Relaxed surfaces of BaSi2O5 (Pnma)

Miller indices refer to the conventional cell with roughly a = 13.5 Å, b = 7.7 Å, c = 4.6 Å. A slab's termination, or an adsorbate's site, needn't be the most stable one. Unless it was free, the lattice is the bulk crystal's, which may come from another functional.

A (010) slab (8 Ba, 40 O and 16 Si atoms), relaxed in r2SCAN+rVV10 with the first 24 atoms held:
64
Lattice="4.5867 0 0 0 13.5071 0 0 0 29.6586" pbc="T T F"
O 0.739 3.798 13.207
O 1.554 10.552 13.207
Si 1.697 2.473 13.278
Si 0.596 9.227 13.278
O 3.4 5.589 13.367
O 3.48 12.343 13.367
O 1.106 1.164 13.933
O 1.187 7.918 13.933
Si 3.99 4.28 14.021
Si 2.89 11.034 14.021
O 3.032 2.955 14.092
O 3.848 9.709 14.092
Ba 3.604 0.581 15.566
O 4.457 4.579 15.566
Ba 3.276 7.335 15.566
O 2.423 11.333 15.566
O 3.032 2.955 17.041
O 3.848 9.709 17.041
Si 3.99 4.28 17.111
Si 2.89 11.034 17.111
O 1.106 1.164 17.2
O 1.187 7.918 17.2
O 3.4 5.589 17.766
O 3.48 12.343 17.766
O 4.343 4.927 7.917
O 2.537 11.68 7.917
Ba 3.6 0.443 8.28
Ba 3.28 7.197 8.28
O 3.074 2.989 9.334
O 3.806 9.742 9.334
Si 4.012 4.373 9.364
Si 2.868 11.126 9.364
O 1.22 1.187 9.481
O 1.074 7.941 9.481
Si 1.738 2.54 10.162
O 0.745 3.817 10.208
Si 0.556 9.294 10.162
O 1.548 10.571 10.208
O 3.373 5.553 10.268
O 3.507 12.307 10.268
O 2.148 2.192 11.719
O 0.146 8.945 11.719
Ba 1.244 6.142 11.779
Ba 1.049 12.896 11.779
Si 1.712 2.463 17.871
Si 0.581 9.217 17.871
O 0.716 3.766 17.959
O 1.578 10.519 17.959
O 2.259 2.226 19.407
Ba 1.308 6.136 19.369
O 0.034 8.98 19.407
Ba 0.986 12.889 19.369
O 3.441 5.303 20.729
O 3.439 12.056 20.729
Si 1.757 2.217 20.988
Si 0.537 8.971 20.988
O 0.871 3.633 21.086
O 1.423 10.387 21.086
Si 3.921 3.948 21.242
Si 2.959 10.701 21.242
O 1.047 0.914 21.389
O 1.247 7.667 21.389
O 3.089 2.737 21.827
O 3.791 9.49 21.827

A (010) slab (8 Ba, 40 O and 16 Si atoms), relaxed in r2SCAN+rVV10 with the first 28 atoms held:
64
Lattice="4.5867 0 0 0 13.5071 0 0 0 31.1329" pbc="T T F"
O 0.739 3.798 13.207
O 1.554 10.552 13.207
Si 1.697 2.473 13.278
Si 0.596 9.227 13.278
O 3.4 5.589 13.367
O 3.48 12.343 13.367
O 1.106 1.164 13.933
O 1.187 7.918 13.933
Si 3.99 4.28 14.021
Si 2.89 11.034 14.021
O 3.032 2.955 14.092
O 3.848 9.709 14.092
Ba 3.604 0.581 15.566
O 4.457 4.579 15.566
Ba 3.276 7.335 15.566
O 2.423 11.333 15.566
O 3.032 2.955 17.041
O 3.848 9.709 17.041
Si 3.99 4.28 17.111
Si 2.89 11.034 17.111
O 1.106 1.164 17.2
O 1.187 7.918 17.2
O 3.4 5.589 17.766
O 3.48 12.343 17.766
Si 1.697 2.473 17.855
O 0.739 3.798 17.925
Si 0.596 9.227 17.855
O 1.554 10.552 17.925
O 2.557 11.527 7.926
Ba 0.334 12.675 7.951
O 3.907 9.664 9.267
O 3.211 2.73 9.352
Si 2.91 10.947 9.404
O 1.175 0.968 9.542
O 1.277 7.82 9.755
Si 4.013 3.989 9.905
O 0.967 3.661 9.97
Si 1.828 2.249 10.13
Si 0.584 9.154 10.162
O 1.549 10.515 10.201
O 3.623 12.159 10.204
O 3.496 5.325 10.406
O 2.193 2.176 11.716
Ba 1.335 6.303 11.734
O 0.079 8.997 11.749
Ba 1.014 12.787 11.806
Ba 1.279 6.034 19.327
O 2.214 2.244 19.384
O 0.1 8.929 19.417
Ba 0.958 13.057 19.399
O 3.384 12.079 20.727
O 0.744 3.762 20.932
O 3.257 5.405 20.929
Si 1.709 2.401 20.971
Si 0.465 9.002 21.002
O 1.326 10.415 21.163
Si 2.867 10.742 21.228
O 1.016 1.066 21.378
O 1.118 7.722 21.59
Si 3.97 4.194 21.729
O 3.669 9.483 21.781
O 2.973 2.91 21.865
O 4.323 4.774 23.207
Ba 1.959 5.921 23.182

A (010) slab (12 Ba, 60 O and 24 Si atoms), relaxed in r2SCAN+rVV10 with the first 42 atoms held:
96
Lattice="4.5867 0 0 0 13.5071 0 0 0 37.325" pbc="T T F"
O 1.106 1.164 13.933
O 1.187 7.918 13.933
Si 3.99 4.28 14.021
Si 2.89 11.034 14.021
O 3.032 2.955 14.092
O 3.848 9.709 14.092
Ba 3.604 0.581 15.566
O 4.457 4.579 15.566
Ba 3.276 7.335 15.566
O 2.423 11.333 15.566
O 3.032 2.955 17.041
O 3.848 9.709 17.041
Si 3.99 4.28 17.111
Si 2.89 11.034 17.111
O 1.106 1.164 17.2
O 1.187 7.918 17.2
O 3.4 5.589 17.766
O 3.48 12.343 17.766
Si 1.697 2.473 17.855
O 0.739 3.798 17.925
Si 0.596 9.227 17.855
O 1.554 10.552 17.925
O 2.164 2.174 19.4
Ba 1.31 6.173 19.4
O 0.13 8.928 19.4
Ba 0.983 12.926 19.4
Si 1.697 2.473 20.945
O 0.739 3.798 20.874
Si 0.596 9.227 20.945
O 1.554 10.552 20.874
O 3.4 5.589 21.033
O 3.48 12.343 21.033
O 1.106 1.164 21.599
O 1.187 7.918 21.599
Si 3.99 4.28 21.688
Si 2.89 11.034 21.688
O 3.032 2.955 21.759
O 3.848 9.709 21.759
Ba 3.604 0.581 23.233
O 4.457 4.579 23.233
Ba 3.276 7.335 23.233
O 2.423 11.333 23.233
O 4.345 4.931 7.921
O 2.535 11.685 7.921
Ba 3.603 0.443 8.281
Ba 3.277 7.196 8.281
O 3.076 2.99 9.331
O 3.804 9.744 9.331
Si 4.014 4.374 9.366
Si 2.866 11.127 9.366
O 1.222 1.188 9.477
O 1.072 7.941 9.477
Si 1.74 2.54 10.157
O 0.748 3.817 10.208
Si 0.554 9.294 10.157
O 1.545 10.571 10.208
O 3.375 5.551 10.274
O 3.505 12.305 10.274
O 2.152 2.19 11.713
O 0.141 8.944 11.713
Ba 1.249 6.142 11.788
Ba 1.045 12.895 11.788
O 0.736 3.795 13.207
O 1.557 10.549 13.207
Si 1.699 2.472 13.269
Si 0.594 9.226 13.269
O 3.396 5.596 13.389
O 3.484 12.35 13.389
O 2.957 3.004 24.655
O 3.923 9.757 24.655
Si 3.958 4.291 24.766
Si 2.922 11.045 24.766
O 1.101 1.176 24.966
O 1.192 7.929 24.966
O 3.378 5.624 25.371
O 3.502 12.377 25.371
Si 1.696 2.506 25.568
Si 0.597 9.26 25.568
O 0.652 3.772 25.655
O 1.642 10.525 25.655
Ba 1.307 6.149 27.031
Ba 0.987 12.903 27.031
O 2.309 2.351 27.091
O 4.571 9.104 27.091
O 3.447 5.336 28.377
O 3.433 12.09 28.377
Si 1.773 2.277 28.661
Si 0.52 9.03 28.661
O 0.877 3.683 28.787
O 1.416 10.436 28.787
Si 3.924 3.988 28.914
Si 2.956 10.742 28.914
O 1.063 0.961 29.018
O 1.231 7.715 29.018
O 3.094 2.787 29.524
O 3.786 9.54 29.524
